Relaxed structures: amorphous Hf75Al25 oxynitride with 11% N

A learned potential made each cell by melting and quenching, and DFT then relaxed it at 0 K.

A cell of the glass, with its volume free (Al9Hf27N7O57), relaxed in r2SCAN+rVV10:
100
Lattice="10.6381 0 0 0 10.6381 0 0 0 10.6381" pbc="T T T"
Hf 3.2 5.712 0.044
O 3.798 7.642 0.081
Hf 4.428 0.29 0.332
Hf 10.623 5.585 0.444
O 6.387 1.039 0.623
O 2.713 9.973 0.723
O 0.247 9.399 0.795
Al 6.783 9.845 0.887
O 1.609 1.743 0.96
O 1.597 6.897 0.98
O 7.384 8.102 1.032
Al 10.588 2.278 1.123
Hf 6.124 2.916 1.172
O 8.416 10.414 1.279
O 10.164 3.892 1.602
N 4.225 1.952 1.683
O 2.975 5.054 1.95
N 5.332 9.852 2.079
Hf 1.31 10.364 2.196
O 7.928 2.708 2.342
O 9.797 6.252 2.322
O 10.321 1.129 2.447
O 7.342 5.678 2.486
O 5.44 4.051 2.695
Al 2.434 6.744 2.669
Hf 8.315 7.524 2.765
O 4.23 6.945 3.014
Hf 8.41 0.799 3.076
Hf 8.863 4.441 3.079
O 2.073 8.526 3.095
Hf 3.476 3.425 3.167
Al 4.982 8.484 3.212
Hf 4.739 0.603 3.541
O 2.651 0.679 3.505
O 1.655 3.479 3.739
O 6.483 7.749 3.819
O 8.635 9.363 3.755
Hf 5.781 5.656 3.878
O 6.592 1.229 4.158
O 1.448 6.315 4.177
O 0.485 10.034 4.253
O 4.015 4.858 4.622
O 4.619 9.488 4.647
O 8.424 6.559 4.739
Al 1.089 4.691 4.827
Al 1.646 0.569 4.926
O 4.239 2.236 4.877
N 9.943 4.089 4.859
O 7.149 4.154 4.884
O 9.354 1.057 5.019
Hf 1.467 8.222 5.052
Al 9.504 9.862 5.269
Al 10.27 2.432 5.698
Hf 6.171 2.591 5.779
O 1.333 1.907 5.93
O 5.713 6.334 5.919
Hf 7.126 7.859 5.877
O 2.218 10.01 6.04
O 3.077 7.518 6.119
O 10.389 8.502 6.119
Hf 8.684 5.171 6.266
O 7.961 9.712 6.312
O 1.985 4.623 6.444
Hf 3.79 5.601 6.466
Hf 3.997 9.478 6.665
N 4.946 0.648 6.97
O 7.413 1.789 7.081
Hf 3.456 2.133 7.136
O 10.405 5.774 7.149
N 4.796 3.674 7.213
O 9.953 3.01 7.34
O 8.217 6.981 7.251
O 5.798 8.631 7.344
O 7.531 4.321 7.704
Hf 6.864 10.558 7.811
Hf 10.095 7.587 8.171
Hf 0.774 4.33 8.253
O 1.993 2.649 8.452
O 4.18 6.016 8.545
O 3.333 9.052 8.594
Hf 5.868 4.649 8.81
Hf 8.578 2.743 8.86
O 1.345 6.937 8.92
O 0.309 9.413 8.894
O 8.27 8.947 9.095
O 8.034 0.775 9.17
Hf 4.953 7.917 9.165
O 3.961 1.44 9.37
O 6.474 6.54 9.532
O 9.833 4.231 9.551
O 5.833 9.637 9.918
O 7.014 3.479 10.043
N 9.519 6.842 10.023
N 1.689 4.519 10.143
Al 7.877 7.466 10.073
Hf 1.774 8.552 10.112
Hf 9.525 10.306 10.117
O 9.932 1.682 10.247
Hf 2.785 2.746 10.371
O 4.534 4.098 10.462

A cell of the glass, with its volume free (Al9Hf27N7O57), relaxed in r2SCAN+rVV10:
100
Lattice="10.7104 0 0 0 10.7104 0 0 0 10.7104" pbc="T T T"
O 0.279 7.766 0.141
O 2.863 9.499 0.237
N 9.355 3.868 0.425
Al 2.894 5.396 0.353
Hf 7.253 7.115 0.363
Hf 5.788 1.438 0.746
Al 4.541 9.562 0.876
Hf 1.217 0.142 1.025
O 6.976 3.193 1.049
O 8.005 0.73 1.242
O 10.677 1.755 1.249
O 7.785 8.675 1.456
O 4.285 5.274 1.582
O 2.113 6.413 1.665
O 5.105 8.113 1.712
O 9.748 6.255 1.757
O 4.652 0.181 1.962
Hf 8.822 2.525 1.992
Hf 0.585 7.632 2.097
O 6.9 6.174 2.162
O 10.683 9.625 2.212
Hf 5.889 4.336 2.482
O 2.246 1.097 2.607
O 5.11 2.465 2.59
Hf 3.716 6.97 2.764
Al 6.526 8.054 2.982
O 2.391 8.558 2.979
Hf 8.667 9.871 2.994
Al 4.023 1.219 3.319
O 8.07 3.95 3.323
O 9.111 1.106 3.537
O 6.69 9.828 3.526
Hf 8.953 5.986 3.671
O 8.141 7.719 3.775
O 0.183 6.723 3.981
Al 1.595 1.941 4.112
O 5.238 7.548 4.183
O 0.5 3.256 4.406
N 5.7 4.743 4.496
O 3.043 6.147 4.493
O 0.918 0.375 4.737
Hf 2.306 9.655 4.658
O 3.198 2.225 4.773
N 4.105 10.624 4.828
O 9.034 9.658 5.007
Al 1.464 6.607 5.227
Hf 7.299 3.716 5.34
O 6.316 1.876 5.352
Hf 6.128 10.453 5.388
Hf 9.689 0.806 5.549
Hf 4.854 6.159 5.591
O 8.936 2.635 5.732
N 8.867 5.238 5.681
O 1.849 8.207 5.815
Hf 10.601 3.712 6.237
Al 3.862 1.316 6.265
O 1.073 5.381 6.408
O 6.727 8.888 6.579
O 7.89 0.436 6.707
O 0.292 1.785 6.754
Al 8.487 9.322 6.772
O 3.628 5.888 7.236
O 6.223 6.297 7.203
N 5.208 0.249 7.311
O 9.128 7.728 7.26
O 4.544 2.728 7.352
O 10.106 10.072 7.363
Hf 6.48 1.819 7.544
O 7.18 3.806 7.487
Hf 8.27 5.953 7.482
O 2.637 0.995 7.555
O 1.433 3.444 8.223
Hf 0.808 0.504 8.269
Hf 1.937 5.416 8.33
O 4.159 8.383 8.271
Hf 5.854 9.418 8.45
O 1.441 9.217 8.585
O 9.376 4.636 8.66
O 0.419 6.63 8.681
Hf 4.924 6.223 8.835
Hf 3.283 2.56 8.88
Hf 10.244 8.448 8.937
O 8.039 9.506 8.918
O 9.838 1.72 9.078
Al 2.798 8.532 9.404
N 7.091 1.764 9.519
O 3.731 4.566 9.476
Hf 7.765 3.71 9.738
O 8.713 6.979 9.725
O 3.039 6.808 9.849
O 5.891 7.733 9.832
O 6.547 5.292 9.893
Hf 8.568 0.375 9.995
O 1.727 1.369 10.046
Hf 0.285 2.925 10.246
O 10.468 10.246 10.199
O 5.619 10.289 10.379
O 4.32 2.151 10.463
N 1.306 4.692 10.465
Hf 10.257 5.781 10.494

A cell of the glass, with its volume free (Al9Hf27N7O57), relaxed in r2SCAN+rVV10:
100
Lattice="10.638 0 0 0 10.638 0 0 0 10.638" pbc="T T T"
Hf 6.268 2.073 0.205
O 3.793 5.523 0.231
Hf 0.962 9.027 0.163
Hf 8.148 7.306 0.595
O 2.19 2.603 0.723
Hf 8.689 10.628 0.691
O 4.664 3.286 0.818
O 9.449 5.684 0.848
O 7.154 9.096 0.756
O 8.27 1.903 0.965
O 1.436 5.014 1.008
Hf 5.66 5.129 0.988
O 9.703 8.557 1.01
Hf 5.147 9.73 1.123
N 0.18 0.38 1.169
Hf 8.764 3.789 1.369
N 5.939 0.902 1.91
O 7.008 6.333 1.858
Hf 3.735 1.738 1.991
Hf 2.666 6.481 1.967
O 4.202 7.926 1.957
O 6.85 3.775 2.088
O 1.466 8.34 2.071
O 3.305 10.403 2.052
Al 1.378 3.657 2.235
O 10.317 3.132 2.472
O 4.644 5.638 2.661
O 8.812 10.547 2.82
Hf 0.249 1.157 3.098
Hf 10.266 8.388 3.18
O 5.507 9.38 3.21
N 2.045 2.158 3.26
O 2.027 4.846 3.408
Hf 5.91 7.28 3.377
O 4.581 2.816 3.463
O 7.997 7.905 3.531
Hf 6.981 0.179 3.628
Hf 3.168 9.1 3.587
O 0.022 6.613 3.717
O 2.531 7.252 3.975
O 0.942 10.034 3.987
Hf 6.413 3.737 4.155
O 8.414 4.081 4.548
O 7.008 1.865 4.569
Hf 3.087 3.375 4.729
O 6.318 5.822 4.737
Al 1.412 6.073 4.721
O 9.981 1.379 5.006
O 4.801 7.77 5.079
O 9.803 8.824 5.138
O 3.634 10.139 5.245
Al 8.172 8.249 5.263
O 6.968 9.528 5.353
Al 10.458 10.387 5.597
N 5.055 3.818 5.758
O 2.851 5.26 5.775
Hf 9.339 3.199 5.936
O 0.63 3.745 5.851
Hf 4.868 5.864 6.2
N 3.021 2.162 6.371
O 0.721 6.402 6.407
Al 2.719 0.4 6.47
Hf 5.211 9.323 6.517
O 8.218 7.29 6.722
O 6.036 0.704 6.813
O 1.156 10.367 6.761
Hf 4.923 2.32 7.05
O 9.394 10.404 7.085
Hf 1.563 4.645 7.402
O 7.9 2.546 7.52
O 9.195 4.741 7.523
N 4.798 7.504 7.624
O 6.445 5.286 7.669
Hf 9.949 6.826 7.748
O 3.858 10.485 7.725
Hf 7.709 0.436 7.909
O 6.793 9.223 7.996
Al 7.69 4.161 8.347
Hf 6.782 7.228 8.281
Al 0.164 10.162 8.265
O 3.308 5.227 8.401
O 1.671 3.115 8.846
O 0.561 5.686 8.921
O 0.015 8.487 8.861
O 4.894 2.873 8.968
O 8.503 6.89 9.328
O 9.663 0.504 9.419
Al 3.482 10.488 9.416
Hf 3.905 7.053 9.477
N 1.654 10.587 9.509
O 7.102 0.586 9.798
Hf 3.318 3.726 9.887
O 4.232 9.009 10.027
O 5.927 6.736 10.148
O 7.248 3.99 10.154
Hf 0.638 1.665 10.252
O 10.114 3.426 10.413
Al 0.144 5.068 10.474
O 2.171 7.442 10.505
O 4.375 0.845 10.583

A cell of the glass, with its volume free (Al9Hf27N7O57), relaxed in r2SCAN+rVV10:
100
Lattice="10.5406 0 0 0 10.5406 0 0 0 10.5406" pbc="T T T"
O 9.87 2.618 0.135
Hf 0.824 4.26 0.194
O 7.877 7.412 0.222
O 2.759 4.963 0.85
Hf 9.838 6.951 0.751
Al 6.201 2.985 0.881
O 3.706 8.547 1.045
Hf 2.768 0.742 1.052
Hf 2.394 6.944 1.218
Hf 7.47 0.175 1.25
Hf 6.918 5.862 1.326
O 0.851 0.213 1.438
Al 3.734 3.684 1.423
O 7.689 3.802 1.627
O 6.067 1.562 2.007
O 5.326 4.249 1.993
O 8.902 9.35 2.248
O 2.886 2.417 2.309
N 0.515 4.313 2.333
N 0.726 7.257 2.28
Hf 9.347 3.148 2.544
N 8.584 6.39 2.467
O 6.039 7.178 2.601
O 3.603 10.46 2.717
O 8.515 1.223 2.759
O 6.421 9.713 2.825
Hf 4.623 8.629 2.884
O 3.335 7.063 3.187
Hf 10.363 10.459 3.279
O 0.311 1.883 3.355
Hf 7.766 8.076 3.404
Hf 10.267 6.108 3.697
Hf 1.651 3.299 3.822
Al 5.237 3.923 3.782
O 3.522 4.388 3.798
Hf 6.67 1.217 3.999
O 9.131 4.266 4.152
O 1.447 10.073 4.432
Al 3.121 10.525 4.393
O 6.441 4.956 4.476
Al 3.056 5.935 4.495
O 9.519 7.929 4.515
N 5.252 2.391 4.738
O 1.414 5.326 4.801
O 4.366 9.35 4.885
O 9.813 0.262 5.332
O 2.834 1.456 5.298
O 7.987 2.219 5.28
O 7.029 10.355 5.339
N 6.917 7.629 5.408
O 0.672 2.89 5.739
Al 5.905 6.111 5.688
O 4.116 6.309 5.833
Hf 8.179 4.071 5.947
O 9.662 5.731 6.031
Al 4.045 2.532 6.105
Hf 1.02 0.827 6.28
Hf 8.772 7.459 6.394
Hf 5.757 9.111 6.472
Hf 8.413 0.761 6.722
O 2.947 3.837 6.676
Hf 0.871 4.587 6.854
O 6.67 5.048 6.944
O 1.884 9.672 7.195
O 1.677 6.573 7.305
O 9.763 8.752 7.497
O 4.788 2.257 7.738
O 9.388 3.918 7.662
Al 3.496 6.604 7.655
N 5.182 7.577 7.827
N 7.197 10.034 7.836
O 4.551 10.125 7.824
O 10.149 0.977 7.935
O 2.273 1.583 7.918
O 7.495 2.21 7.909
O 7.855 7.056 8.195
Al 2.926 0.044 8.442
Hf 1.072 8.256 8.464
O 4.161 5.17 8.553
O 1.397 4.171 8.747
Hf 6.093 5.946 8.721
Hf 5.994 0.954 8.794
Hf 3.255 3.266 8.774
O 2.959 7.785 9.12
Hf 8.254 8.79 9.261
Hf 8.445 3.43 9.428
Hf 4.729 8.581 9.735
O 1.668 10.061 9.652
Hf 0.154 0.842 9.946
O 10.16 8.392 9.902
O 4.048 0.271 10.009
O 6.791 4.492 10.015
O 8.928 0.015 10.327
O 7.114 1.858 10.337
O 1.053 6.379 10.325
O 6.44 9.679 10.284
O 1.885 2.305 10.433
O 9.469 5.069 10.371
O 4.519 2.928 10.536
O 5.466 6.821 10.491

A cell of the glass, with its volume free (Al9Hf27N7O57), relaxed in r2SCAN+rVV10:
100
Lattice="10.6284 0 0 0 10.6284 0 0 0 10.6284" pbc="T T T"
Hf 1.67 3.514 0.108
O 5.497 5.855 0.102
O 7.907 1.207 0.188
Al 5.065 2.535 0.18
N 10.617 8.278 0.244
Hf 0.827 10.464 0.618
Hf 6.552 10.392 0.699
O 7.684 6.794 0.768
O 0.484 1.9 0.913
O 2.82 5.254 0.911
N 3.471 2.708 1.139
O 6.457 3.914 1.108
Al 3.756 8.633 1.147
Al 7.646 2.562 1.339
Hf 1.061 6.538 1.315
Hf 8.924 8.251 1.526
O 5.946 1.593 1.567
O 0.806 4.311 1.765
O 4.725 10.065 1.759
O 2.222 0.32 2.053
Hf 6.204 5.983 2.077
O 4.717 7.472 2.111
O 7.795 9.906 2.184
O 10.349 9.881 2.277
O 2.363 8.393 2.428
Hf 4.009 1.124 2.541
O 9.975 6.741 2.463
O 8.758 2.102 2.662
Hf 3.258 4.267 2.67
Hf 0.077 2.802 2.859
O 2.03 5.947 3.212
O 7.405 7.374 3.152
O 7.355 4.766 3.376
N 4.746 5.368 3.499
Hf 9.123 0.255 3.691
Hf 1.551 9.934 3.748
O 0.422 1.135 3.864
O 4.574 2.759 3.863
O 1.997 3.308 3.93
Hf 3.544 7.21 3.867
O 10.089 4.197 4.223
Hf 8.875 6.009 4.164
N 3.281 0.414 4.463
Al 6.941 8.383 4.542
O 7.517 10.046 4.683
Hf 5.983 4.194 4.783
O 10.396 9.51 4.768
O 5.177 8.43 4.912
O 0.057 6.572 5.111
O 2.505 8.618 5.123
Hf 1.116 4.894 5.23
Hf 3.184 2.242 5.422
O 8.915 1.489 5.525
O 2.91 5.874 5.508
N 8.283 7.517 5.527
O 8.084 4.794 5.809
O 5.69 5.791 5.981
Hf 4.046 9.81 6.027
O 6.701 2.624 6.104
Al 8.447 3.085 6.225
O 1.595 3.039 6.312
Hf 10.276 8.156 6.254
O 4.463 3.535 6.458
Hf 7.78 0.129 6.585
O 5.784 0.032 6.786
O 3.677 1.162 7.082
Hf 3.975 5.455 7.099
Hf 7.307 6.488 7.056
O 0.541 5.018 7.256
O 9.221 9.669 7.265
Hf 5.507 1.982 7.693
O 9.101 3.349 7.82
Al 1.501 3.656 7.918
O 9.522 7.033 7.943
O 7.011 8.249 7.965
O 0.809 8.699 7.968
O 3.611 9.221 7.951
O 7.578 1.311 8.212
O 2.716 6.699 8.173
O 5.188 6.406 8.401
Hf 9.743 5.147 8.78
Al 2.281 8.298 8.801
N 2.966 4.153 8.909
N 7.696 5.652 8.927
O 0.506 2.898 9.143
Hf 9.663 8.85 9.116
O 5.792 3.308 9.32
Hf 9.178 1.943 9.367
Al 4.104 10.146 9.361
O 10.21 0.163 9.625
O 5.045 0.958 9.684
Hf 6.58 7.413 9.724
Hf 3.647 5.888 9.845
Al 6.949 4.471 10.069
O 0.496 5.47 10.231
O 2.529 9.997 10.157
O 5.147 8.937 10.284
O 7.917 9.047 10.336
O 8.596 3.59 10.482
O 2.74 7.602 10.555
